Relaxed structures from a DFT study of an adlayer of NH2 on Mo/N-terminated β-Mo2N(001)

They can include metastable forms and reference structures, such as a clean host or a free molecule. Learned potentials proposed many of the starting structures, and made any amorphous part.

A slab (H16Mo72N44), relaxed in rev-vdW-DF2 with the first 72 atoms held:
132
Lattice="12.0037 0 0 -3.0009 9.0027 0 0 0 27.5" pbc="T T F"
Mo 1.511 1.5 6
Mo 7.512 1.5 6
Mo -1.49 4.501 6
Mo 4.511 4.501 6
Mo 1.51 7.502 6
Mo 7.512 7.502 6
N 0.01 0 6.094
N 6.012 0 6.094
N 3.011 3.001 6.094
N 9.013 3.001 6.094
N 0.01 6.002 6.094
N 6.012 6.002 6.094
Mo 4.511 1.5 6.189
Mo 10.513 1.5 6.189
Mo 1.511 4.501 6.189
Mo 7.512 4.501 6.189
Mo -1.49 7.502 6.189
Mo 4.511 7.502 6.189
Mo 3.011 0 7.997
Mo 9.013 0 7.997
Mo 0.01 3.001 7.997
Mo 6.012 3.001 7.997
Mo 3.011 6.002 7.997
Mo 9.013 6.002 7.997
N 1.511 1.5 8.091
N 7.512 1.5 8.091
N -1.49 4.501 8.091
N 4.511 4.501 8.091
N 1.51 7.502 8.091
N 7.512 7.502 8.091
Mo 0.01 0 8.185
Mo 6.012 0 8.185
Mo 3.011 3.001 8.185
Mo 9.013 3.001 8.185
Mo 0.01 6.002 8.185
Mo 6.012 6.002 8.185
Mo 4.511 1.5 9.993
Mo 10.513 1.5 9.993
Mo 1.511 4.501 9.993
Mo 7.512 4.501 9.993
Mo -1.49 7.502 9.993
Mo 4.511 7.502 9.993
N 3.011 0 10.088
N 9.013 0 10.088
N 0.01 3.001 10.088
N 6.012 3.001 10.088
N 3.011 6.002 10.088
N 9.013 6.002 10.088
Mo 1.511 1.5 10.182
Mo 7.512 1.5 10.182
Mo -1.49 4.501 10.182
Mo 4.511 4.501 10.182
Mo 1.51 7.502 10.182
Mo 7.512 7.502 10.182
Mo 0.01 0 11.99
Mo 6.012 0 11.99
Mo 3.011 3.001 11.99
Mo 9.013 3.001 11.99
Mo 0.01 6.002 11.99
Mo 6.012 6.002 11.99
N 4.511 1.5 12.084
N 10.513 1.5 12.084
N 1.511 4.501 12.084
N 7.512 4.501 12.084
N -1.49 7.502 12.084
N 4.511 7.502 12.084
Mo 3.011 0 12.178
Mo 9.013 0 12.178
Mo 0.01 3.001 12.178
Mo 6.012 3.001 12.178
Mo 3.011 6.002 12.178
Mo 9.013 6.002 12.178
Mo 1.478 1.496 14.046
N 3.012 3.019 14.029
N 8.993 2.986 14.028
N 0.007 5.991 14.021
N 2.993 8.992 14.012
N 0.015 0.002 14.119
Mo -1.468 4.518 14.139
N 5.998 5.996 14.136
Mo 1.53 7.488 14.079
Mo 4.495 1.473 14.238
Mo 7.47 1.472 14.151
Mo 10.495 1.487 14.228
Mo 1.508 4.45 14.235
Mo 4.469 4.527 14.229
Mo 7.494 4.487 14.232
Mo -1.502 7.445 14.223
Mo 4.511 7.532 14.223
Mo 7.521 7.505 14.162
Mo 3.031 0.09 15.964
Mo 9.126 0.076 15.955
Mo 0.009 2.961 16
Mo 9.066 3.031 15.991
Mo 6.12 3.121 15.988
Mo 9.083 6.093 15.958
Mo 6.087 0.085 16.127
N 1.322 1.373 16.121
Mo 3.01 2.734 16.09
Mo 0.13 5.874 16.067
Mo 5.762 5.801 16.229
Mo 2.99 6.022 16.151
N 7.286 7.258 16.217
N 1.503 7.615 16.159
Mo 8.794 8.758 16.213
N 7.588 1.565 16.292
N 4.299 4.266 16.316
N -1.485 4.536 16.297
N 10.321 0.359 17.741
N 1.449 5.564 17.723
N 9.451 7.294 17.738
N 3.317 1.369 17.752
N 6.477 4.344 17.755
N 4.404 6.446 17.77
N 0 2.919 18.047
H 7.42 4.424 18.144
H -1.608 7.313 18.126
H 4.357 7.412 18.116
N 6.099 0.141 18.155
H 4.232 1.282 18.209
H 10.451 1.288 18.155
H 1.402 4.637 18.165
H 2.568 1.328 18.449
H 1.499 6.291 18.443
H 5.818 4.218 18.533
H 8.786 7.199 18.513
H 7.185 8.667 18.484
H 0.44 2.201 18.622
H -0.545 3.567 18.619
H 4.298 5.798 18.558
H 6.692 0.767 18.703
H 2.513 8.572 18.768

A slab (H16Mo72N44), relaxed in rev-vdW-DF2 with the first 72 atoms held:
132
Lattice="12.0037 0 0 -3.0009 9.0027 0 0 0 27.5" pbc="T T F"
Mo 1.511 1.5 6
Mo 7.512 1.5 6
Mo -1.49 4.501 6
Mo 4.511 4.501 6
Mo 1.51 7.502 6
Mo 7.512 7.502 6
N 0.01 0 6.094
N 6.012 0 6.094
N 3.011 3.001 6.094
N 9.013 3.001 6.094
N 0.01 6.002 6.094
N 6.012 6.002 6.094
Mo 4.511 1.5 6.189
Mo 10.513 1.5 6.189
Mo 1.511 4.501 6.189
Mo 7.512 4.501 6.189
Mo -1.49 7.502 6.189
Mo 4.511 7.502 6.189
Mo 3.011 0 7.997
Mo 9.013 0 7.997
Mo 0.01 3.001 7.997
Mo 6.012 3.001 7.997
Mo 3.011 6.002 7.997
Mo 9.013 6.002 7.997
N 1.511 1.5 8.091
N 7.512 1.5 8.091
N -1.49 4.501 8.091
N 4.511 4.501 8.091
N 1.51 7.502 8.091
N 7.512 7.502 8.091
Mo 0.01 0 8.185
Mo 6.012 0 8.185
Mo 3.011 3.001 8.185
Mo 9.013 3.001 8.185
Mo 0.01 6.002 8.185
Mo 6.012 6.002 8.185
Mo 4.511 1.5 9.993
Mo 10.513 1.5 9.993
Mo 1.511 4.501 9.993
Mo 7.512 4.501 9.993
Mo -1.49 7.502 9.993
Mo 4.511 7.502 9.993
N 3.011 0 10.088
N 9.013 0 10.088
N 0.01 3.001 10.088
N 6.012 3.001 10.088
N 3.011 6.002 10.088
N 9.013 6.002 10.088
Mo 1.511 1.5 10.182
Mo 7.512 1.5 10.182
Mo -1.49 4.501 10.182
Mo 4.511 4.501 10.182
Mo 1.51 7.502 10.182
Mo 7.512 7.502 10.182
Mo 0.01 0 11.99
Mo 6.012 0 11.99
Mo 3.011 3.001 11.99
Mo 9.013 3.001 11.99
Mo 0.01 6.002 11.99
Mo 6.012 6.002 11.99
N 4.511 1.5 12.084
N 10.513 1.5 12.084
N 1.511 4.501 12.084
N 7.512 4.501 12.084
N -1.49 7.502 12.084
N 4.511 7.502 12.084
Mo 3.011 0 12.178
Mo 9.013 0 12.178
Mo 0.01 3.001 12.178
Mo 6.012 3.001 12.178
Mo 3.011 6.002 12.178
Mo 9.013 6.002 12.178
N 5.986 0 14.024
Mo 1.487 1.484 14.022
N 3.009 3.017 14.023
N 9.003 2.99 14.01
N 0.006 5.98 14.021
Mo 7.517 1.527 14.14
Mo -1.498 4.495 14.142
N 5.993 6 14.136
Mo 1.506 7.478 14.125
N -2.981 9 14.12
Mo 4.473 1.46 14.221
Mo 10.492 1.492 14.23
Mo 1.498 4.44 14.235
Mo 4.449 4.546 14.224
Mo 7.508 4.483 14.239
Mo -1.496 7.444 14.229
Mo 4.522 7.523 14.211
Mo 7.515 7.511 14.153
Mo 6.081 0.012 15.997
Mo 9.095 0.042 15.962
Mo 3.036 0.093 15.972
Mo 0.036 2.982 15.977
Mo 6.067 3.092 15.992
Mo 9.103 6.102 15.954
N 1.341 1.382 16.097
Mo 3.032 2.728 16.086
Mo 9.039 3.027 16.13
Mo 0.179 5.917 16.077
Mo 5.778 5.783 16.229
Mo 3.002 6.05 16.173
N 7.298 7.255 16.205
N 1.515 7.638 16.234
Mo 8.791 8.771 16.202
N 7.535 1.52 16.283
N 4.277 4.292 16.308
N -1.459 4.551 16.256
N 10.31 0.339 17.731
N 6.386 4.323 17.747
N 1.487 5.565 17.734
N 9.455 7.303 17.735
N 3.333 1.369 17.768
N 4.431 6.509 17.782
N 0.271 2.974 18.023
H 10.274 1.28 18.138
H 7.332 4.265 18.141
H -1.607 7.333 18.134
H 4.528 7.476 18.104
N 9.017 3.095 18.152
H 1.421 4.622 18.151
H 4.227 1.34 18.264
H 2.577 1.354 18.46
H 0.472 2.074 18.464
H 5.689 4.224 18.493
H 1.539 6.286 18.46
H 8.785 7.194 18.506
H 7.221 8.639 18.473
H -0.431 3.458 18.585
H 4.321 5.907 18.607
H 8.432 2.487 18.73
H 9.547 3.747 18.731

A slab (H16Mo72N44), relaxed in rev-vdW-DF2 with the first 72 atoms held:
132
Lattice="12.0037 0 0 -3.0009 9.0027 0 0 0 27.5" pbc="T T F"
Mo 1.511 1.5 6
Mo 7.512 1.5 6
Mo -1.49 4.501 6
Mo 4.511 4.501 6
Mo 1.51 7.502 6
Mo 7.512 7.502 6
N 0.01 0 6.094
N 6.012 0 6.094
N 3.011 3.001 6.094
N 9.013 3.001 6.094
N 0.01 6.002 6.094
N 6.012 6.002 6.094
Mo 4.511 1.5 6.189
Mo 10.513 1.5 6.189
Mo 1.511 4.501 6.189
Mo 7.512 4.501 6.189
Mo -1.49 7.502 6.189
Mo 4.511 7.502 6.189
Mo 3.011 0 7.997
Mo 9.013 0 7.997
Mo 0.01 3.001 7.997
Mo 6.012 3.001 7.997
Mo 3.011 6.002 7.997
Mo 9.013 6.002 7.997
N 1.511 1.5 8.091
N 7.512 1.5 8.091
N -1.49 4.501 8.091
N 4.511 4.501 8.091
N 1.51 7.502 8.091
N 7.512 7.502 8.091
Mo 0.01 0 8.185
Mo 6.012 0 8.185
Mo 3.011 3.001 8.185
Mo 9.013 3.001 8.185
Mo 0.01 6.002 8.185
Mo 6.012 6.002 8.185
Mo 4.511 1.5 9.993
Mo 10.513 1.5 9.993
Mo 1.511 4.501 9.993
Mo 7.512 4.501 9.993
Mo -1.49 7.502 9.993
Mo 4.511 7.502 9.993
N 3.011 0 10.088
N 9.013 0 10.088
N 0.01 3.001 10.088
N 6.012 3.001 10.088
N 3.011 6.002 10.088
N 9.013 6.002 10.088
Mo 1.511 1.5 10.182
Mo 7.512 1.5 10.182
Mo -1.49 4.501 10.182
Mo 4.511 4.501 10.182
Mo 1.51 7.502 10.182
Mo 7.512 7.502 10.182
Mo 0.01 0 11.99
Mo 6.012 0 11.99
Mo 3.011 3.001 11.99
Mo 9.013 3.001 11.99
Mo 0.01 6.002 11.99
Mo 6.012 6.002 11.99
N 4.511 1.5 12.084
N 10.513 1.5 12.084
N 1.511 4.501 12.084
N 7.512 4.501 12.084
N -1.49 7.502 12.084
N 4.511 7.502 12.084
Mo 3.011 0 12.178
Mo 9.013 0 12.178
Mo 0.01 3.001 12.178
Mo 6.012 3.001 12.178
Mo 3.011 6.002 12.178
Mo 9.013 6.002 12.178
Mo 7.515 7.502 13.896
N 3.022 3.008 14.033
N 9.02 3.005 14.015
N 0.02 5.994 14.046
N 3.01 8.994 14.031
Mo 7.52 1.508 14.073
N 6.017 6.01 14.109
N -2.982 8.974 14.092
Mo 1.487 1.5 14.154
Mo 10.499 1.507 14.217
Mo 1.494 4.448 14.236
Mo -1.489 4.509 14.188
Mo 4.496 4.539 14.234
Mo 7.569 4.529 14.228
Mo -1.425 7.525 14.243
Mo 1.552 7.498 14.187
Mo 4.529 7.532 14.233
Mo 4.516 1.549 14.256
Mo 9.171 0.051 15.91
Mo -0.037 3.023 15.94
Mo 8.858 5.949 15.942
N 7.518 7.488 15.929
Mo 5.983 2.848 16.012
Mo -0.156 8.924 15.988
Mo 5.974 0.13 16.08
N 7.672 1.515 16.149
Mo 9.111 3.085 16.123
Mo 0.249 5.944 16.115
Mo 0.055 0.058 16.164
Mo 2.997 3.006 16.16
Mo 5.93 5.918 16.17
Mo 3.034 6.02 16.208
N 1.476 1.615 16.253
N 4.518 4.38 16.346
N -1.419 4.616 16.323
N 1.522 7.652 16.288
N 10.451 0.318 17.687
N 5.644 1.516 17.736
N 7.552 5.635 17.678
N 4.53 6.572 17.739
N -1.439 8.476 17.712
N 1.526 5.594 17.805
H -1.45 7.537 18.119
H 4.57 7.529 18.099
H 10.324 1.217 18.168
H 4.734 1.614 18.201
N 2.932 2.91 18.204
N 9.112 3.038 18.159
H 7.694 4.738 18.158
H 1.644 4.682 18.261
H 6.396 1.541 18.432
H 7.517 6.382 18.381
H 7.478 8.57 18.384
H 1.59 0.148 18.485
H 4.506 5.934 18.543
H 1.562 6.347 18.501
H 2.308 2.309 18.742
H 8.554 2.406 18.735
H 9.678 3.651 18.748
H 3.526 3.455 18.831

A slab (H20Mo72N46), relaxed in rev-vdW-DF2 with the first 72 atoms held:
138
Lattice="12.0037 0 0 -3.0009 9.0027 0 0 0 27.5" pbc="T T F"
Mo 1.511 1.5 6
Mo 7.512 1.5 6
Mo -1.49 4.501 6
Mo 4.511 4.501 6
Mo 1.51 7.502 6
Mo 7.512 7.502 6
N 0.01 0 6.094
N 6.012 0 6.094
N 3.011 3.001 6.094
N 9.013 3.001 6.094
N 0.01 6.002 6.094
N 6.012 6.002 6.094
Mo 4.511 1.5 6.189
Mo 10.513 1.5 6.189
Mo 1.511 4.501 6.189
Mo 7.512 4.501 6.189
Mo -1.49 7.502 6.189
Mo 4.511 7.502 6.189
Mo 3.011 0 7.997
Mo 9.013 0 7.997
Mo 0.01 3.001 7.997
Mo 6.012 3.001 7.997
Mo 3.011 6.002 7.997
Mo 9.013 6.002 7.997
N 1.511 1.5 8.091
N 7.512 1.5 8.091
N -1.49 4.501 8.091
N 4.511 4.501 8.091
N 1.51 7.502 8.091
N 7.512 7.502 8.091
Mo 0.01 0 8.185
Mo 6.012 0 8.185
Mo 3.011 3.001 8.185
Mo 9.013 3.001 8.185
Mo 0.01 6.002 8.185
Mo 6.012 6.002 8.185
Mo 4.511 1.5 9.993
Mo 10.513 1.5 9.993
Mo 1.511 4.501 9.993
Mo 7.512 4.501 9.993
Mo -1.49 7.502 9.993
Mo 4.511 7.502 9.993
N 3.011 0 10.088
N 9.013 0 10.088
N 0.01 3.001 10.088
N 6.012 3.001 10.088
N 3.011 6.002 10.088
N 9.013 6.002 10.088
Mo 1.511 1.5 10.182
Mo 7.512 1.5 10.182
Mo -1.49 4.501 10.182
Mo 4.511 4.501 10.182
Mo 1.51 7.502 10.182
Mo 7.512 7.502 10.182
Mo 0.01 0 11.99
Mo 6.012 0 11.99
Mo 3.011 3.001 11.99
Mo 9.013 3.001 11.99
Mo 0.01 6.002 11.99
Mo 6.012 6.002 11.99
N 4.511 1.5 12.084
N 10.513 1.5 12.084
N 1.511 4.501 12.084
N 7.512 4.501 12.084
N -1.49 7.502 12.084
N 4.511 7.502 12.084
Mo 3.011 0 12.178
Mo 9.013 0 12.178
Mo 0.01 3.001 12.178
Mo 6.012 3.001 12.178
Mo 3.011 6.002 12.178
Mo 9.013 6.002 12.178
Mo 1.509 1.474 14.032
N 3.02 3.026 14.007
N 9.018 2.982 14.01
N 0.015 5.994 14.032
N 3.001 8.997 14.005
Mo 7.511 1.488 14.11
Mo -1.503 4.506 14.147
N 6.011 6.007 14.128
Mo 7.513 7.507 14.081
N -2.971 9 14.067
Mo 4.544 1.509 14.219
Mo 10.486 1.466 14.235
Mo 1.494 4.437 14.24
Mo 4.475 4.546 14.192
Mo 7.531 4.476 14.238
Mo -1.506 7.432 14.206
Mo 4.52 7.543 14.232
Mo 1.481 7.558 14.181
Mo 6.108 3.093 15.949
Mo 9.144 0.029 15.968
Mo 0.018 3.029 15.984
Mo 9.003 5.994 15.977
Mo 6.054 0.046 16.119
N 1.353 1.506 16.088
Mo 3.084 2.751 16.057
Mo 9.102 3.004 16.117
Mo 0.182 5.93 16.084
N 7.4 7.317 16.134
Mo 8.942 8.887 16.137
Mo 2.878 0.03 16.168
N 7.576 1.529 16.211
Mo 5.804 5.784 16.211
Mo 2.993 6.024 16.152
N 4.32 4.303 16.269
N -1.454 4.566 16.253
N 1.495 7.638 16.257
N 10.439 0.279 17.706
N 6.393 4.279 17.73
N 1.516 5.566 17.727
N 4.437 6.463 17.741
N -1.577 8.444 17.68
N 3.415 1.524 17.755
N 0.268 3.052 18.035
N 9.054 6.038 18.041
H -1.747 7.485 18.047
H 4.361 1.388 18.134
N 9.066 2.926 18.149
H 1.482 4.624 18.143
H 4.387 7.431 18.08
N 6.09 0.141 18.154
H 10.401 1.192 18.169
H 7.326 4.242 18.154
H 7.43 8.531 18.403
H 1.397 0.092 18.474
H 2.739 1.59 18.523
H 0.427 2.18 18.543
H 5.678 4.158 18.456
H 9.269 5.146 18.491
H 4.342 5.829 18.543
H 1.552 6.286 18.456
H 8.226 6.428 18.501
H 8.47 2.257 18.639
H -0.278 3.688 18.619
H 6.686 0.767 18.695
H 9.838 3.202 18.757
H 2.505 8.584 18.778

A slab (H20Mo72N46), relaxed in rev-vdW-DF2 with the first 72 atoms held:
138
Lattice="12.0037 0 0 -3.0009 9.0027 0 0 0 27.5" pbc="T T F"
Mo 1.511 1.5 6
Mo 7.512 1.5 6
Mo -1.49 4.501 6
Mo 4.511 4.501 6
Mo 1.51 7.502 6
Mo 7.512 7.502 6
N 0.01 0 6.094
N 6.012 0 6.094
N 3.011 3.001 6.094
N 9.013 3.001 6.094
N 0.01 6.002 6.094
N 6.012 6.002 6.094
Mo 4.511 1.5 6.189
Mo 10.513 1.5 6.189
Mo 1.511 4.501 6.189
Mo 7.512 4.501 6.189
Mo -1.49 7.502 6.189
Mo 4.511 7.502 6.189
Mo 3.011 0 7.997
Mo 9.013 0 7.997
Mo 0.01 3.001 7.997
Mo 6.012 3.001 7.997
Mo 3.011 6.002 7.997
Mo 9.013 6.002 7.997
N 1.511 1.5 8.091
N 7.512 1.5 8.091
N -1.49 4.501 8.091
N 4.511 4.501 8.091
N 1.51 7.502 8.091
N 7.512 7.502 8.091
Mo 0.01 0 8.185
Mo 6.012 0 8.185
Mo 3.011 3.001 8.185
Mo 9.013 3.001 8.185
Mo 0.01 6.002 8.185
Mo 6.012 6.002 8.185
Mo 4.511 1.5 9.993
Mo 10.513 1.5 9.993
Mo 1.511 4.501 9.993
Mo 7.512 4.501 9.993
Mo -1.49 7.502 9.993
Mo 4.511 7.502 9.993
N 3.011 0 10.088
N 9.013 0 10.088
N 0.01 3.001 10.088
N 6.012 3.001 10.088
N 3.011 6.002 10.088
N 9.013 6.002 10.088
Mo 1.511 1.5 10.182
Mo 7.512 1.5 10.182
Mo -1.49 4.501 10.182
Mo 4.511 4.501 10.182
Mo 1.51 7.502 10.182
Mo 7.512 7.502 10.182
Mo 0.01 0 11.99
Mo 6.012 0 11.99
Mo 3.011 3.001 11.99
Mo 9.013 3.001 11.99
Mo 0.01 6.002 11.99
Mo 6.012 6.002 11.99
N 4.511 1.5 12.084
N 10.513 1.5 12.084
N 1.511 4.501 12.084
N 7.512 4.501 12.084
N -1.49 7.502 12.084
N 4.511 7.502 12.084
Mo 3.011 0 12.178
Mo 9.013 0 12.178
Mo 0.01 3.001 12.178
Mo 6.012 3.001 12.178
Mo 3.011 6.002 12.178
Mo 9.013 6.002 12.178
Mo 1.501 1.501 14.033
N 3.026 3.023 14.012
N 9.005 2.988 14.002
N 0.009 5.992 14.031
N 2.997 8.992 14.011
N 0.024 0.013 14.068
Mo 7.501 1.506 14.074
Mo -1.504 4.511 14.144
N 6.015 6.008 14.111
Mo 7.523 7.499 14.099
Mo 4.467 1.508 14.235
Mo 10.46 1.462 14.235
Mo 1.507 4.461 14.234
Mo 4.509 4.516 14.222
Mo 7.568 4.511 14.227
Mo -1.443 7.498 14.226
Mo 1.538 7.509 14.15
Mo 4.522 7.554 14.227
Mo 9.163 0.043 15.97
Mo -0.013 3.01 15.983
Mo 9.033 6.011 15.998
Mo -0.204 8.925 15.984
Mo 5.908 0.159 16.063
N 1.381 1.495 16.104
N 7.643 1.486 16.141
Mo 2.967 2.874 16.119
Mo 6.042 2.974 16.145
Mo 9.061 3.057 16.111
Mo 0.2 5.918 16.085
Mo 8.931 8.882 16.144
N -1.435 4.572 16.247
Mo 5.822 5.801 16.185
Mo 2.989 6.065 16.154
N 7.413 7.31 16.156
N 1.472 7.659 16.248
N 4.316 4.355 16.287
N 10.473 0.305 17.709
N 5.657 1.446 17.741
N 6.426 4.413 17.736
N 4.466 6.59 17.715
N -1.503 8.529 17.681
N 1.529 5.616 17.757
N -0.052 2.978 18.043
H 4.541 7.568 18.007
N 9.004 2.968 18.134
H 7.378 4.366 18.121
N 9.096 6.048 18.051
H -1.623 7.603 18.127
H 10.607 1.218 18.163
H 4.743 1.583 18.19
N 3.01 2.726 18.173
H 1.622 4.704 18.215
H 1.4 0.259 18.392
H 6.403 1.48 18.441
H 7.464 8.564 18.415
H 0.842 2.725 18.473
H -0.334 3.873 18.455
H 5.754 4.305 18.504
H 9.313 5.161 18.513
H 1.554 6.368 18.454
H 8.29 6.464 18.528
H 8.448 2.229 18.57
H 9.891 3.044 18.642
H 4.386 6.022 18.566
H 2.666 1.95 18.741
H 3.537 3.366 18.769

A slab (H20Mo72N46), relaxed in rev-vdW-DF2 with the first 72 atoms held:
138
Lattice="12.0037 0 0 -3.0009 9.0027 0 0 0 27.5" pbc="T T F"
Mo 1.511 1.5 6
Mo 7.512 1.5 6
Mo -1.49 4.501 6
Mo 4.511 4.501 6
Mo 1.51 7.502 6
Mo 7.512 7.502 6
N 0.01 0 6.094
N 6.012 0 6.094
N 3.011 3.001 6.094
N 9.013 3.001 6.094
N 0.01 6.002 6.094
N 6.012 6.002 6.094
Mo 4.511 1.5 6.189
Mo 10.513 1.5 6.189
Mo 1.511 4.501 6.189
Mo 7.512 4.501 6.189
Mo -1.49 7.502 6.189
Mo 4.511 7.502 6.189
Mo 3.011 0 7.997
Mo 9.013 0 7.997
Mo 0.01 3.001 7.997
Mo 6.012 3.001 7.997
Mo 3.011 6.002 7.997
Mo 9.013 6.002 7.997
N 1.511 1.5 8.091
N 7.512 1.5 8.091
N -1.49 4.501 8.091
N 4.511 4.501 8.091
N 1.51 7.502 8.091
N 7.512 7.502 8.091
Mo 0.01 0 8.185
Mo 6.012 0 8.185
Mo 3.011 3.001 8.185
Mo 9.013 3.001 8.185
Mo 0.01 6.002 8.185
Mo 6.012 6.002 8.185
Mo 4.511 1.5 9.993
Mo 10.513 1.5 9.993
Mo 1.511 4.501 9.993
Mo 7.512 4.501 9.993
Mo -1.49 7.502 9.993
Mo 4.511 7.502 9.993
N 3.011 0 10.088
N 9.013 0 10.088
N 0.01 3.001 10.088
N 6.012 3.001 10.088
N 3.011 6.002 10.088
N 9.013 6.002 10.088
Mo 1.511 1.5 10.182
Mo 7.512 1.5 10.182
Mo -1.49 4.501 10.182
Mo 4.511 4.501 10.182
Mo 1.51 7.502 10.182
Mo 7.512 7.502 10.182
Mo 0.01 0 11.99
Mo 6.012 0 11.99
Mo 3.011 3.001 11.99
Mo 9.013 3.001 11.99
Mo 0.01 6.002 11.99
Mo 6.012 6.002 11.99
N 4.511 1.5 12.084
N 10.513 1.5 12.084
N 1.511 4.501 12.084
N 7.512 4.501 12.084
N -1.49 7.502 12.084
N 4.511 7.502 12.084
Mo 3.011 0 12.178
Mo 9.013 0 12.178
Mo 0.01 3.001 12.178
Mo 6.012 3.001 12.178
Mo 3.011 6.002 12.178
Mo 9.013 6.002 12.178
N 0.024 0.015 14.045
N 3.011 2.986 14.033
N 9.008 2.988 14.022
Mo 4.516 4.489 14.037
N 6.017 6.02 14.003
Mo 1.468 7.534 14.02
Mo -1.475 4.507 14.124
N 0.006 6.002 14.071
Mo 7.47 7.511 14.081
N 3.01 8.996 14.087
Mo 4.526 1.513 14.22
Mo 7.526 1.466 14.186
Mo 10.518 1.539 14.242
Mo 1.511 4.444 14.238
Mo 7.524 4.469 14.227
Mo -1.549 7.493 14.218
Mo 4.495 7.451 14.22
Mo 1.56 1.451 14.25
Mo 3.038 5.984 15.919
Mo 0.087 3.147 15.998
Mo 6.067 3.124 15.96
Mo 6.036 5.812 16.045
Mo 8.991 6.034 15.966
Mo 11.854 0.117 16.099
Mo 2.965 2.835 16.141
Mo 9.049 3.006 16.141
N 4.391 4.418 16.087
Mo -0.004 5.953 16.143
N 1.615 7.434 16.056
N 7.445 7.414 16.149
Mo 6.133 0.078 16.156
N 10.441 4.519 16.203
Mo 0.131 8.897 16.163
Mo 6.013 8.982 16.154
N 7.519 1.636 16.283
N 1.425 1.414 16.384
N 4.655 0.417 17.7
N 10.532 0.4 17.745
N 0.443 4.434 17.709
N 6.357 4.446 17.718
N -0.415 7.418 17.688
N 4.561 8.524 17.709
N 3.205 6.062 17.986
N 9.024 6.258 18.023
H -1.383 7.311 18.047
H 4.51 1.349 18.103
H 4.405 7.569 18.08
H 10.386 1.314 18.193
N 3.085 2.885 18.176
N 9.111 2.983 18.184
H 1.365 4.36 18.151
H 7.267 4.385 18.188
H -0.277 4.466 18.437
H 5.609 4.496 18.417
H 3.292 5.149 18.438
H 7.597 0.192 18.484
H 2.446 6.557 18.462
H 8.151 6.576 18.452
H 0.235 7.378 18.481
H 1.737 8.747 18.47
H 7.523 8.662 18.453
H 9.354 5.456 18.566
H 3.841 3.294 18.727
H 2.519 2.275 18.77
H 8.456 2.452 18.759
H 9.764 3.485 18.785

A slab (H20Mo72N46), relaxed in rev-vdW-DF2 with the first 72 atoms held:
138
Lattice="12.0037 0 0 -3.0009 9.0027 0 0 0 27.5" pbc="T T F"
Mo 1.511 1.5 6
Mo 7.512 1.5 6
Mo -1.49 4.501 6
Mo 4.511 4.501 6
Mo 1.51 7.502 6
Mo 7.512 7.502 6
N 0.01 0 6.094
N 6.012 0 6.094
N 3.011 3.001 6.094
N 9.013 3.001 6.094
N 0.01 6.002 6.094
N 6.012 6.002 6.094
Mo 4.511 1.5 6.189
Mo 10.513 1.5 6.189
Mo 1.511 4.501 6.189
Mo 7.512 4.501 6.189
Mo -1.49 7.502 6.189
Mo 4.511 7.502 6.189
Mo 3.011 0 7.997
Mo 9.013 0 7.997
Mo 0.01 3.001 7.997
Mo 6.012 3.001 7.997
Mo 3.011 6.002 7.997
Mo 9.013 6.002 7.997
N 1.511 1.5 8.091
N 7.512 1.5 8.091
N -1.49 4.501 8.091
N 4.511 4.501 8.091
N 1.51 7.502 8.091
N 7.512 7.502 8.091
Mo 0.01 0 8.185
Mo 6.012 0 8.185
Mo 3.011 3.001 8.185
Mo 9.013 3.001 8.185
Mo 0.01 6.002 8.185
Mo 6.012 6.002 8.185
Mo 4.511 1.5 9.993
Mo 10.513 1.5 9.993
Mo 1.511 4.501 9.993
Mo 7.512 4.501 9.993
Mo -1.49 7.502 9.993
Mo 4.511 7.502 9.993
N 3.011 0 10.088
N 9.013 0 10.088
N 0.01 3.001 10.088
N 6.012 3.001 10.088
N 3.011 6.002 10.088
N 9.013 6.002 10.088
Mo 1.511 1.5 10.182
Mo 7.512 1.5 10.182
Mo -1.49 4.501 10.182
Mo 4.511 4.501 10.182
Mo 1.51 7.502 10.182
Mo 7.512 7.502 10.182
Mo 0.01 0 11.99
Mo 6.012 0 11.99
Mo 3.011 3.001 11.99
Mo 9.013 3.001 11.99
Mo 0.01 6.002 11.99
Mo 6.012 6.002 11.99
N 4.511 1.5 12.084
N 10.513 1.5 12.084
N 1.511 4.501 12.084
N 7.512 4.501 12.084
N -1.49 7.502 12.084
N 4.511 7.502 12.084
Mo 3.011 0 12.178
Mo 9.013 0 12.178
Mo 0.01 3.001 12.178
Mo 6.012 3.001 12.178
Mo 3.011 6.002 12.178
Mo 9.013 6.002 12.178
N 6.006 0.003 14.005
Mo 1.505 1.506 14.022
N 3.02 3.009 14.002
N 9.012 2.987 14.011
N 0.015 5.995 14.029
N 0.023 0.008 14.079
Mo 7.5 1.485 14.13
N 6.011 6.005 14.112
Mo 1.54 7.519 14.114
Mo 7.511 7.513 14.127
Mo 10.463 1.459 14.245
Mo 1.498 4.445 14.224
Mo -1.503 4.505 14.152
Mo 4.475 4.528 14.163
Mo 7.524 4.473 14.243
Mo -1.432 7.495 14.227
Mo 4.527 7.552 14.226
Mo 4.5 1.5 14.257
Mo 9.144 0.061 16.004
Mo 0.013 2.998 15.99
Mo 6.091 3.112 15.973
Mo 9.034 6.012 16.01
Mo -0.193 8.911 15.978
Mo 6.011 0.064 16.123
N 1.397 1.48 16.092
Mo 3.007 2.855 16.104
Mo 9.052 3.015 16.127
Mo 0.175 5.869 16.072
Mo 2.994 6.038 16.124
N 7.548 1.528 16.231
N 4.342 4.357 16.225
Mo 5.832 5.841 16.194
N 7.398 7.322 16.186
N 1.454 7.617 16.19
Mo 8.938 8.857 16.152
N -1.461 4.533 16.258
N 10.489 0.319 17.718
N 6.405 4.344 17.726
N 1.537 5.58 17.725
N 4.431 6.519 17.712
N -1.486 8.531 17.692
N 0.035 2.952 18.045
N 9.092 6.03 18.046
N 5.935 0.178 18.135
N 3.178 2.611 18.12
H 7.346 4.29 18.138
H 4.349 7.483 18.06
H 10.638 1.228 18.174
N 9.019 2.956 18.154
H 1.647 4.673 18.19
H -1.587 7.612 18.151
H 1.405 0.27 18.393
H 1.58 6.331 18.421
H 7.461 8.577 18.422
H 0.926 2.672 18.471
H -0.257 3.824 18.497
H 5.708 4.279 18.476
H 9.324 5.15 18.513
H 4.336 5.887 18.515
H 8.312 6.468 18.543
H 3.02 1.703 18.564
H 8.469 2.221 18.603
H 3.919 3.085 18.64
H 6.365 0.937 18.665
H 9.9 3.062 18.665
H 2.176 8.767 18.68
